Relaxed surfaces of ScTc2 (P63/mmc)

Miller indices refer to the conventional cell with roughly a = 5.2 Å, c = 8.6 Å. A slab's termination, or an adsorbate's site, needn't be the most stable one. Unless it was free, the lattice is the bulk crystal's, which may come from another functional.

A (11-20) slab with Sc10 beyond the crystal's formula (Sc24Tc28), relaxed in r2SCAN:
52
Lattice="8.5645 0 0 0 9.0226 0 0 0 25.4072" pbc="T T F"
Sc 6.423 0.248 7.178
Sc 2.141 3.679 7.154
Sc 6.423 5.344 7.154
Sc 2.141 8.775 7.178
Tc 2.141 1.658 8.818
Tc 6.423 7.364 8.818
Tc 0 0 8.915
Tc 4.282 0 8.915
Sc 4.789 2.957 8.875
Sc 8.058 2.957 8.875
Sc 0.506 6.066 8.875
Sc 3.776 6.066 8.875
Tc 2.141 3.783 9.923
Tc 6.423 5.24 9.923
Tc 6.423 0.767 10.051
Tc 2.141 8.255 10.051
Sc 0.53 1.515 11.445
Sc 3.752 1.515 11.445
Tc 6.423 2.924 11.387
Tc 0 4.511 11.385
Tc 4.282 4.511 11.385
Tc 2.141 6.099 11.387
Sc 4.813 7.508 11.445
Sc 8.034 7.508 11.445
Tc 6.423 0.753 12.717
Tc 2.141 3.759 12.69
Tc 6.423 5.264 12.69
Tc 2.141 8.27 12.717
Tc 0 0 14.022
Tc 4.282 0 14.022
Tc 2.141 1.587 14.021
Sc 4.813 2.997 13.963
Sc 8.034 2.997 13.963
Sc 0.53 6.026 13.963
Sc 3.752 6.026 13.963
Tc 6.423 7.435 14.021
Tc 2.141 3.744 15.356
Tc 6.423 5.279 15.356
Tc 6.423 0.728 15.485
Tc 2.141 8.294 15.485
Sc 0.506 1.554 16.533
Sc 3.776 1.554 16.533
Tc 0 4.511 16.492
Tc 4.282 4.511 16.492
Sc 4.789 7.468 16.533
Sc 8.058 7.468 16.533
Tc 6.423 2.853 16.59
Tc 2.141 6.17 16.59
Sc 2.141 4.263 18.229
Sc 6.423 4.759 18.229
Sc 6.423 0.832 18.253
Sc 2.141 8.19 18.253

A (11-20) slab with Sc6 beyond the crystal's formula (Sc20Tc28), relaxed in r2SCAN:
48
Lattice="8.5645 0 0 0 9.0226 0 0 0 25.4072" pbc="T T F"
Sc 6.423 0.186 7.187
Sc 2.141 8.837 7.187
Tc 0 0 8.924
Tc 4.282 0 8.924
Tc 2.141 1.637 8.882
Sc 4.792 2.94 8.884
Sc 8.055 2.94 8.884
Sc 0.51 6.082 8.884
Sc 3.772 6.082 8.884
Tc 6.423 7.386 8.882
Tc 2.141 3.721 9.909
Tc 6.423 5.302 9.909
Tc 6.423 0.793 10.099
Tc 2.141 8.23 10.099
Tc 6.423 2.881 11.341
Tc 2.141 6.142 11.341
Sc 0.559 1.531 11.444
Sc 3.723 1.531 11.444
Tc 0 4.511 11.377
Tc 4.282 4.511 11.377
Sc 4.841 7.492 11.444
Sc 8.005 7.492 11.444
Tc 2.141 3.849 12.657
Tc 6.423 5.174 12.657
Tc 6.423 0.662 12.75
Tc 2.141 8.36 12.75
Tc 0 0 14.03
Tc 4.282 0 14.03
Sc 4.841 2.981 13.964
Sc 8.005 2.981 13.964
Sc 0.559 6.042 13.964
Sc 3.723 6.042 13.964
Tc 2.141 1.63 14.066
Tc 6.423 7.392 14.066
Tc 2.141 3.719 15.308
Tc 6.423 5.304 15.308
Tc 6.423 0.79 15.498
Tc 2.141 8.232 15.498
Sc 0.51 1.571 16.523
Sc 3.772 1.571 16.523
Tc 6.423 2.875 16.526
Tc 0 4.511 16.483
Tc 4.282 4.511 16.483
Tc 2.141 6.148 16.526
Sc 4.792 7.452 16.523
Sc 8.055 7.452 16.523
Sc 2.141 4.326 18.221
Sc 6.423 4.697 18.221

A (11-20) slab with Sc8 beyond the crystal's formula (Sc24Tc32), relaxed in r2SCAN:
56
Lattice="8.5645 0 0 0 9.0226 0 0 0 25.3185" pbc="T T F"
Sc 0 0 6.945
Sc 4.282 0 6.945
Sc 4.819 3.044 7.632
Sc 8.027 3.044 7.632
Sc 0.537 5.979 7.632
Sc 3.745 5.979 7.632
Tc 2.141 1.566 7.742
Tc 6.423 7.457 7.742
Tc 6.423 0.703 8.66
Tc 2.141 3.737 8.713
Tc 6.423 5.286 8.713
Tc 2.141 8.319 8.66
Sc 0.548 1.497 10.079
Sc 3.734 1.497 10.079
Tc 6.423 2.878 10.05
Tc 0 4.511 10.079
Tc 4.282 4.511 10.079
Tc 2.141 6.145 10.05
Sc 4.83 7.526 10.079
Sc 8.016 7.526 10.079
Tc 6.423 0.788 11.302
Tc 2.141 8.235 11.302
Tc 2.141 3.784 11.409
Tc 6.423 5.239 11.409
Tc 0 0 12.659
Tc 4.282 0 12.659
Tc 2.141 1.549 12.659
Sc 4.806 2.989 12.659
Sc 8.04 2.989 12.659
Sc 0.524 6.033 12.659
Sc 3.758 6.033 12.659
Tc 6.423 7.473 12.659
Tc 2.141 3.784 13.909
Tc 6.423 5.239 13.909
Tc 6.423 0.788 14.016
Tc 2.141 8.235 14.016
Sc 0.548 1.497 15.239
Sc 3.734 1.497 15.239
Tc 0 4.511 15.24
Tc 4.282 4.511 15.24
Sc 4.83 7.526 15.239
Sc 8.016 7.526 15.239
Tc 6.423 2.878 15.268
Tc 2.141 6.145 15.268
Tc 2.141 3.737 16.606
Tc 6.423 5.286 16.606
Tc 6.423 0.703 16.658
Tc 2.141 8.319 16.658
Tc 2.141 1.566 17.577
Tc 6.423 7.457 17.577
Sc 4.819 3.044 17.687
Sc 8.027 3.044 17.687
Sc 0.537 5.979 17.687
Sc 3.745 5.979 17.687
Sc 0 0 18.373
Sc 4.282 0 18.373

A (11-20) slab with Sc4 beyond the crystal's formula (Sc22Tc36), relaxed in r2SCAN:
58
Lattice="8.5645 0 0 0 9.0226 0 0 0 30.5277" pbc="T T F"
Sc 6.421 0.235 8.464
Sc 4.781 2.936 10.149
Sc 8.066 2.935 10.149
Sc 0.477 6.095 10.126
Sc 3.807 6.098 10.126
Tc 6.424 7.362 10.134
Tc 4.33 0.024 10.221
Tc 8.517 0.021 10.219
Tc 2.14 1.568 10.151
Tc 2.141 3.669 11.19
Tc 6.423 5.283 11.208
Tc 2.14 8.277 11.302
Tc 6.423 0.762 11.392
Tc 6.424 2.964 12.639
Tc 0.024 4.511 12.627
Tc 4.259 4.511 12.627
Tc 2.141 6.145 12.578
Sc 0.563 1.513 12.704
Sc 3.719 1.514 12.704
Sc 4.826 7.51 12.686
Sc 8.02 7.509 12.685
Tc 6.423 0.786 13.946
Tc 2.141 3.822 13.935
Tc 6.424 5.23 13.969
Tc 2.141 8.247 13.962
Tc 6.423 7.387 15.246
Tc 0 0 15.264
Tc 4.282 0 15.264
Tc 2.141 1.636 15.282
Sc 4.811 3.009 15.272
Sc 8.036 3.009 15.273
Sc 0.529 6.014 15.255
Sc 3.754 6.014 15.255
Tc 6.423 0.776 16.565
Tc 2.141 3.793 16.559
Tc 6.423 5.201 16.593
Tc 2.141 8.237 16.581
Sc 0.544 1.514 17.842
Sc 3.738 1.513 17.842
Sc 4.846 7.509 17.824
Sc 8.001 7.51 17.824
Tc 6.423 2.878 17.95
Tc 4.306 4.511 17.901
Tc 8.541 4.512 17.901
Tc 2.141 6.059 17.889
Tc 2.142 8.26 19.135
Tc 6.424 0.746 19.226
Tc 2.141 3.739 19.32
Tc 6.424 5.354 19.337
Tc 0.048 9.001 20.308
Tc 4.235 8.999 20.307
Tc 2.14 1.661 20.394
Sc 4.758 2.925 20.401
Sc 8.088 2.927 20.402
Sc 0.498 6.088 20.379
Sc 3.784 6.087 20.378
Tc 6.424 7.454 20.377
Sc 2.143 8.788 22.063

A (11-20) slab with Sc8 beyond the crystal's formula (Sc24Tc32), relaxed in r2SCAN:
56
Lattice="8.5645 0 0 0 9.0226 0 0 0 25.3185" pbc="T T F"
Sc 2.141 1.567 7.001
Sc 6.423 7.456 7.001
Sc 4.85 3.035 7.587
Sc 7.996 3.035 7.587
Sc 0.568 5.988 7.587
Sc 3.714 5.988 7.587
Tc 0 0 7.744
Tc 4.282 0 7.744
Tc 2.141 3.758 8.592
Tc 6.423 5.265 8.592
Tc 6.423 0.76 8.811
Tc 2.141 8.263 8.811
Sc 0.544 1.518 10.05
Sc 3.738 1.518 10.05
Tc 0 4.511 10.032
Tc 4.282 4.511 10.032
Sc 4.827 7.505 10.05
Sc 8.02 7.505 10.05
Tc 6.423 2.965 10.079
Tc 2.141 6.058 10.079
Tc 2.141 3.769 11.345
Tc 6.423 5.254 11.345
Tc 6.423 0.766 11.361
Tc 2.141 8.256 11.361
Tc 0 0 12.659
Tc 4.282 0 12.659
Tc 2.141 1.637 12.659
Sc 4.815 3.012 12.659
Sc 8.032 3.012 12.659
Sc 0.533 6.011 12.659
Sc 3.749 6.011 12.659
Tc 6.423 7.385 12.659
Tc 6.423 0.766 13.957
Tc 2.141 3.769 13.974
Tc 6.423 5.254 13.974
Tc 2.141 8.256 13.957
Tc 6.423 2.965 15.239
Tc 2.141 6.058 15.239
Sc 0.544 1.518 15.269
Sc 3.738 1.518 15.269
Tc 0 4.511 15.286
Tc 4.282 4.511 15.286
Sc 4.827 7.505 15.269
Sc 8.02 7.505 15.269
Tc 6.423 0.76 16.508
Tc 2.141 8.263 16.508
Tc 2.141 3.758 16.727
Tc 6.423 5.265 16.727
Tc 0 0 17.574
Tc 4.282 0 17.574
Sc 4.85 3.035 17.732
Sc 7.996 3.035 17.732
Sc 0.568 5.988 17.732
Sc 3.714 5.988 17.732
Sc 2.141 1.567 18.317
Sc 6.423 7.456 18.317

A (11-20) slab with Sc2 beyond the crystal's formula (Sc20Tc36), relaxed in r2SCAN:
56
Lattice="8.5645 0 0 0 9.0226 0 0 0 25.3185" pbc="T T F"
Sc 4.757 2.939 7.538
Sc 8.089 2.939 7.538
Sc 0.475 6.083 7.538
Sc 3.807 6.083 7.538
Tc 0 0 7.623
Tc 4.282 0 7.623
Tc 2.141 1.532 7.63
Tc 6.423 7.491 7.63
Tc 2.141 3.671 8.569
Tc 6.423 5.351 8.569
Tc 6.423 0.773 8.77
Tc 2.141 8.25 8.77
Tc 6.423 2.923 9.984
Tc 0 4.511 10.02
Tc 4.282 4.511 10.02
Tc 2.141 6.1 9.984
Sc 0.556 1.494 10.091
Sc 3.726 1.494 10.091
Sc 4.839 7.529 10.091
Sc 8.008 7.529 10.091
Tc 2.141 3.815 11.331
Tc 6.423 5.207 11.331
Tc 6.423 0.795 11.38
Tc 2.141 8.228 11.38
Tc 0 0 12.659
Tc 4.282 0 12.659
Tc 2.141 1.665 12.659
Sc 4.81 3.015 12.659
Sc 8.037 3.015 12.659
Sc 0.528 6.007 12.659
Sc 3.755 6.007 12.659
Tc 6.423 7.358 12.659
Tc 6.423 0.795 13.938
Tc 2.141 8.228 13.938
Tc 2.141 3.815 13.987
Tc 6.423 5.207 13.987
Sc 0.556 1.494 15.228
Sc 3.726 1.494 15.228
Sc 4.839 7.529 15.228
Sc 8.008 7.529 15.228
Tc 6.423 2.923 15.335
Tc 0 4.511 15.298
Tc 4.282 4.511 15.298
Tc 2.141 6.1 15.335
Tc 6.423 0.773 16.549
Tc 2.141 8.25 16.549
Tc 2.141 3.671 16.749
Tc 6.423 5.351 16.749
Tc 0 0 17.696
Tc 4.282 0 17.696
Tc 2.141 1.532 17.689
Tc 6.423 7.491 17.689
Sc 4.757 2.939 17.781
Sc 8.089 2.939 17.781
Sc 0.475 6.083 17.781
Sc 3.807 6.083 17.781

A (11-20) slab with Sc5 beyond the crystal's formula (Sc22Tc34), relaxed in r2SCAN:
56
Lattice="8.5645 0 0 0 9.0226 0 0 0 25.3185" pbc="T T F"
Sc 6.423 7.422 6.92
Sc 4.801 2.913 7.531
Sc 8.045 2.913 7.531
Sc 0.529 5.938 7.597
Sc 3.753 5.938 7.597
Tc 2.141 1.457 7.655
Tc 4.294 8.989 7.653
Tc 8.553 8.989 7.653
Tc 2.141 3.57 8.634
Tc 6.423 5.153 8.569
Tc 6.423 0.687 8.668
Tc 2.141 8.167 8.819
Tc 6.423 2.841 10.039
Tc 4.309 4.485 10.026
Tc 8.537 4.485 10.026
Tc 2.141 6.023 10.034
Sc 4.836 7.475 10.039
Sc 8.011 7.475 10.039
Sc 0.545 1.442 10.096
Sc 3.737 1.442 10.096
Tc 6.423 0.759 11.326
Tc 6.423 5.209 11.335
Tc 2.141 3.761 11.363
Tc 2.141 8.207 11.388
Sc 4.81 3.008 12.647
Sc 8.037 3.008 12.647
Tc 6.423 7.402 12.645
Tc 0 0 12.659
Tc 4.282 0 12.659
Tc 2.141 1.621 12.674
Sc 0.527 6.015 12.672
Sc 3.755 6.015 12.672
Tc 6.423 0.816 13.931
Tc 2.141 3.813 13.983
Tc 6.423 5.261 13.955
Tc 2.141 8.263 13.992
Sc 4.828 7.581 15.223
Sc 8.019 7.581 15.223
Sc 0.553 1.548 15.279
Sc 3.729 1.548 15.279
Tc 6.423 2.999 15.284
Tc 0.027 4.538 15.293
Tc 4.255 4.538 15.293
Tc 2.141 6.181 15.28
Tc 6.423 0.856 16.499
Tc 2.141 3.869 16.75
Tc 6.423 5.453 16.684
Tc 2.141 8.335 16.651
Tc 0.012 0.034 17.666
Tc 4.27 0.034 17.666
Sc 4.812 3.085 17.721
Sc 8.035 3.085 17.721
Tc 6.423 7.566 17.663
Sc 0.519 6.11 17.787
Sc 3.763 6.11 17.787
Sc 2.141 1.6 18.398

A (11-20) slab with Sc9 beyond the crystal's formula (Sc38Tc58), relaxed in r2SCAN:
96
Lattice="9.0226 0 0 0 17.129 0 0 0 25.4072" pbc="T T F"
Sc 0.188 2.138 7.164
Sc 8.765 6.377 7.164
Sc 8.783 15.032 7.16
Tc 0.432 10.699 7.785
Sc 2.865 9.084 8.85
Sc 2.883 12.323 8.842
Tc 9.011 0.024 8.9
Sc 2.924 0.51 8.875
Tc 7.353 2.134 8.854
Sc 2.908 3.765 8.887
Tc 8.994 4.244 8.897
Sc 6.042 4.77 8.874
Tc 1.588 6.392 8.878
Sc 6.088 8.087 8.881
Tc 9.018 8.498 8.87
Tc 7.335 10.716 8.93
Tc 0.008 12.921 8.872
Sc 6.096 13.34 8.888
Tc 1.604 15.014 8.863
Sc 6.06 16.621 8.877
Tc 5.279 2.126 9.902
Tc 3.665 6.425 9.924
Tc 5.26 10.717 9.932
Tc 3.693 14.985 9.906
Tc 0.767 2.139 10.092
Tc 8.19 6.405 10.1
Tc 8.212 15.006 10.117
Tc 0.833 10.708 10.218
Tc 2.857 2.135 11.339
Tc 6.121 6.422 11.316
Tc 6.143 14.989 11.339
Sc 7.486 0.554 11.439
Sc 7.463 3.719 11.44
Tc 4.481 4.265 11.369
Sc 1.487 4.834 11.45
Sc 1.489 8.008 11.441
Tc 4.504 8.563 11.355
Sc 7.512 9.141 11.43
Tc 2.953 10.708 11.356
Sc 7.532 12.279 11.428
Tc 4.523 12.868 11.365
Sc 1.525 13.403 11.432
Sc 1.526 16.574 11.442
Tc 4.503 17.126 11.371
Tc 3.825 6.42 12.632
Tc 5.155 2.135 12.651
Tc 8.306 6.413 12.726
Tc 5.228 10.716 12.682
Tc 3.858 14.995 12.653
Tc 0.653 2.134 12.754
Tc 0.686 10.709 12.775
Tc 8.379 14.994 12.756
Tc 0.009 0.003 14.036
Sc 2.986 0.555 13.965
Sc 2.986 3.726 13.975
Tc 9.011 4.261 14.042
Sc 6.002 4.85 13.979
Sc 6.022 7.988 13.977
Sc 3.023 9.121 13.966
Sc 3.024 12.295 13.957
Tc 0.03 12.864 14.039
Sc 6.071 13.41 13.967
Sc 6.048 16.575 13.968
Tc 7.391 2.14 14.068
Tc 1.558 6.421 14.052
Tc 0.008 8.566 14.052
Tc 7.413 10.707 14.091
Tc 1.654 14.994 14.068
Tc 3.679 6.421 15.189
Tc 5.322 2.123 15.29
Tc 5.344 10.724 15.307
Tc 3.744 14.99 15.315
Tc 0.818 2.144 15.501
Tc 8.274 6.412 15.475
Tc 0.846 10.704 15.483
Tc 8.255 15.003 15.505
Sc 7.474 0.508 16.53
Tc 2.907 2.115 16.544
Sc 7.438 3.789 16.519
Tc 4.504 4.208 16.535
Tc 6.199 6.413 16.477
Tc 4.516 8.631 16.537
Sc 7.446 9.042 16.527
Tc 2.924 10.737 16.529
Sc 7.492 12.359 16.533
Tc 4.54 12.885 16.51
Sc 1.603 13.364 16.52
Sc 1.587 16.619 16.533
Tc 4.523 17.105 16.508
Sc 1.628 4.806 16.565
Sc 1.647 8.045 16.557
Tc 6.181 14.995 16.553
Tc 4.079 6.43 17.622
Sc 4.751 2.097 18.247
Sc 4.769 10.752 18.243
Sc 4.323 14.991 18.243

A (11-20) slab with Sc7 beyond the crystal's formula (Sc22Tc30), relaxed in r2SCAN:
52
Lattice="8.5645 0 0 0 9.0226 0 0 0 25.4072" pbc="T T F"
Sc 2.141 8.814 7.057
Sc 6.423 0.34 7.189
Sc 6.423 5.197 7.181
Tc 2.141 3.632 7.754
Tc 2.141 1.492 8.822
Sc 4.737 2.89 8.808
Sc 8.11 2.89 8.808
Tc 6.423 7.353 8.79
Sc 0.543 6 8.857
Sc 3.739 6 8.857
Tc 0 8.922 8.887
Tc 4.283 8.922 8.887
Tc 6.423 5.224 9.84
Tc 2.141 3.851 10.03
Tc 6.423 0.772 10.06
Tc 2.141 8.234 10.076
Tc 6.423 2.947 11.312
Tc 0.013 4.481 11.407
Tc 4.27 4.481 11.407
Tc 2.141 6.167 11.446
Sc 4.812 7.486 11.413
Sc 8.034 7.486 11.413
Sc 0.553 1.51 11.454
Sc 3.729 1.51 11.454
Tc 6.423 0.726 12.645
Tc 6.423 5.252 12.63
Tc 2.141 3.785 12.762
Tc 2.141 8.282 12.777
Tc 4.295 0.03 14
Tc 8.552 0.03 14
Sc 4.836 3.001 13.953
Sc 8.011 3.001 13.953
Sc 0.53 6.048 13.994
Sc 3.752 6.048 13.994
Tc 6.423 7.367 13.961
Tc 2.141 1.564 14.095
Tc 2.141 3.74 15.347
Tc 6.423 5.3 15.331
Tc 6.423 0.66 15.377
Tc 2.141 8.31 15.568
Tc 0 4.612 16.52
Tc 4.282 4.612 16.52
Sc 0.454 1.621 16.6
Sc 3.828 1.621 16.6
Tc 6.423 3.02 16.585
Tc 2.141 6.181 16.617
Sc 4.825 7.534 16.55
Sc 8.021 7.534 16.55
Tc 6.423 0.879 17.653
Sc 2.141 4.172 18.218
Sc 2.141 8.337 18.227
Sc 6.423 4.72 18.35

A (11-20) slab with Sc5 beyond the crystal's formula (Sc40Tc70), relaxed in r2SCAN:
110
Lattice="9.0226 0 0 0 17.129 0 0 0 25.3185" pbc="T T F"
Sc 6.068 8.054 7.534
Sc 2.955 9.075 7.534
Sc 2.96 0.539 7.607
Sc 3.016 3.859 7.561
Sc 6.191 4.727 7.551
Tc 1.587 6.511 7.591
Tc 0 8.564 7.619
Tc 7.436 10.618 7.591
Sc 2.832 12.402 7.551
Sc 6.007 13.27 7.561
Sc 6.063 16.59 7.607
Tc 7.448 2.107 7.701
Tc 0.126 4.421 7.664
Tc 8.897 12.708 7.664
Tc 1.574 15.022 7.701
Tc 3.712 6.434 8.578
Tc 5.311 10.695 8.578
Tc 5.34 2.127 8.652
Tc 0.637 2.283 8.686
Tc 8.385 14.846 8.686
Tc 3.683 15.002 8.652
Tc 8.274 6.468 8.818
Tc 0.749 10.661 8.818
Tc 4.511 0 10.049
Tc 2.864 2.137 9.987
Tc 4.527 4.282 10.031
Tc 6.088 6.414 9.996
Tc 4.511 8.564 10.028
Tc 2.935 10.715 9.996
Tc 4.496 12.847 10.031
Tc 6.158 14.992 9.987
Sc 7.508 0.558 10.102
Sc 7.532 3.721 10.107
Sc 1.519 4.856 10.093
Sc 1.518 8.016 10.098
Sc 7.505 9.113 10.098
Sc 7.504 12.273 10.093
Sc 1.49 13.408 10.107
Sc 1.514 16.571 10.102
Tc 0.798 2.128 11.317
Tc 3.82 6.415 11.342
Tc 5.202 10.714 11.342
Tc 8.224 15.001 11.317
Tc 5.207 2.141 11.366
Tc 8.245 6.419 11.395
Tc 0.778 10.71 11.395
Tc 3.816 14.988 11.366
Tc 0 0 12.659
Sc 3.001 0.53 12.659
Tc 7.426 2.131 12.659
Sc 2.997 3.741 12.659
Tc 9.019 4.258 12.659
Sc 6.003 4.797 12.659
Tc 1.668 6.422 12.659
Sc 6.004 8.037 12.659
Tc 0 8.564 12.659
Sc 3.019 9.092 12.659
Tc 7.355 10.707 12.659
Sc 3.019 12.332 12.659
Tc 0.004 12.871 12.659
Sc 6.026 13.388 12.659
Tc 1.597 14.998 12.659
Sc 6.021 16.599 12.659
Tc 8.245 6.419 13.924
Tc 0.778 10.71 13.924
Tc 0.798 2.128 14.001
Tc 5.207 2.141 13.952
Tc 3.82 6.415 13.976
Tc 5.202 10.714 13.976
Tc 3.816 14.988 13.952
Tc 8.224 15.001 14.001
Sc 7.508 0.558 15.216
Sc 7.532 3.721 15.211
Sc 1.519 4.856 15.225
Sc 1.518 8.016 15.22
Sc 7.505 9.113 15.22
Sc 7.504 12.273 15.225
Sc 1.49 13.408 15.211
Sc 1.514 16.571 15.216
Tc 4.511 0 15.269
Tc 2.864 2.137 15.331
Tc 4.527 4.282 15.287
Tc 6.088 6.414 15.322
Tc 4.511 8.564 15.291
Tc 2.935 10.715 15.322
Tc 4.496 12.847 15.287
Tc 6.158 14.992 15.331
Tc 8.274 6.468 16.501
Tc 0.749 10.661 16.501
Tc 0.637 2.283 16.632
Tc 8.385 14.846 16.632
Tc 5.34 2.127 16.666
Tc 3.712 6.434 16.74
Tc 5.311 10.695 16.74
Tc 3.683 15.002 16.666
Tc 7.448 2.107 17.618
Tc 1.574 15.022 17.618
Sc 2.96 0.539 17.711
Tc 0.126 4.421 17.654
Tc 1.587 6.511 17.728
Tc 0 8.564 17.7
Tc 7.436 10.618 17.728
Tc 8.897 12.708 17.654
Sc 6.063 16.59 17.711
Sc 3.016 3.859 17.757
Sc 6.191 4.727 17.767
Sc 6.068 8.054 17.785
Sc 2.955 9.075 17.785
Sc 2.832 12.402 17.767
Sc 6.007 13.27 17.757

A (11-20) slab with Tc2 beyond the crystal's formula (Sc18Tc38), relaxed in r2SCAN:
56
Lattice="8.5645 0 0 0 9.0226 0 0 0 25.3185" pbc="T T F"
Sc 4.928 2.93 7.497
Sc 0.472 5.888 7.527
Sc 3.815 6.086 7.547
Tc 0.008 0.064 7.562
Tc 4.304 0.071 7.621
Tc 2.094 1.54 7.607
Tc 6.495 7.437 7.602
Tc 7.968 2.923 8.138
Tc 2.2 3.677 8.592
Tc 6.439 5.362 8.61
Tc 6.422 0.727 8.722
Tc 2.116 8.265 8.715
Sc 3.74 1.508 10.045
Tc 0.065 4.487 10.048
Tc 4.244 4.521 9.983
Tc 2.144 6.155 9.989
Sc 8.02 7.525 10.04
Sc 0.559 1.47 10.099
Tc 6.403 2.988 10.089
Sc 4.821 7.556 10.079
Tc 6.405 0.835 11.311
Tc 2.153 3.812 11.362
Tc 6.435 5.27 11.357
Tc 2.147 8.271 11.363
Sc 0.528 6.016 12.63
Tc 6.431 7.422 12.637
Tc 0 0 12.659
Tc 4.282 0 12.659
Tc 2.133 1.6 12.682
Sc 4.807 3.006 12.662
Sc 8.036 3.007 12.689
Sc 3.758 6.017 12.657
Tc 6.417 0.751 13.955
Tc 2.129 3.753 13.961
Tc 6.412 5.211 13.956
Tc 2.16 8.188 14.007
Sc 3.744 1.467 15.239
Tc 2.161 6.035 15.229
Sc 8.005 7.552 15.219
Sc 0.545 1.498 15.279
Tc 6.42 2.868 15.33
Tc 4.321 4.501 15.335
Tc 8.499 4.536 15.271
Sc 4.825 7.514 15.273
Tc 6.448 0.758 16.603
Tc 2.143 8.296 16.596
Tc 2.125 3.66 16.709
Tc 6.365 5.345 16.727
Tc 0.597 6.099 17.18
Tc 2.069 1.586 17.716
Tc 6.471 7.483 17.711
Tc 4.26 8.952 17.698
Sc 4.75 2.936 17.771
Sc 8.093 3.134 17.791
Sc 3.637 6.093 17.821
Tc 8.557 8.959 17.756
